Relaxed crystal structures

TiNbSbO6 (P21/c), relaxed in r2SCAN:
{"group": "P2_1/n", "cell": {"a": 16.618, "b": 4.846, "c": 5.517, "beta": 91.75}, "sites": [["Sb", "4e", -0.0012, 0.1996, 0.2423], ["Nb", "4e", 0.1725, 0.2718, 0.6722], ["Ti", "4e", 0.824, 0.2476, 0.8187], ["O", "4e", 0.068, 0.0834, 0.5859], ["O", "4e", 0.9311, 0.0798, 0.9163], ["O", "4e", 0.1384, 0.4665, 0.9292], ["O", "4e", 0.8618, 0.4507, 0.5745], ["O", "4e", 0.22, 0.0639, 0.3457], ["O", "4e", 0.7816, 0.0554, 0.1532]]}

PbNb2O6 (C2/m), relaxed in r2SCAN:
{"group": "C2/m", "cell": {"a": 10.007, "b": 3.859, "c": 7.573, "beta": 113.84}, "sites": [["Pb", "2a", 0, 0, 0], ["Nb", "4i", 0.1766, 0, 0.6201], ["O", "4i", 0.013, 0, 0.6747], ["O", "4i", 0.3005, 0, 0.4355], ["O", "4i", 0.322, 0, 0.8604]]}
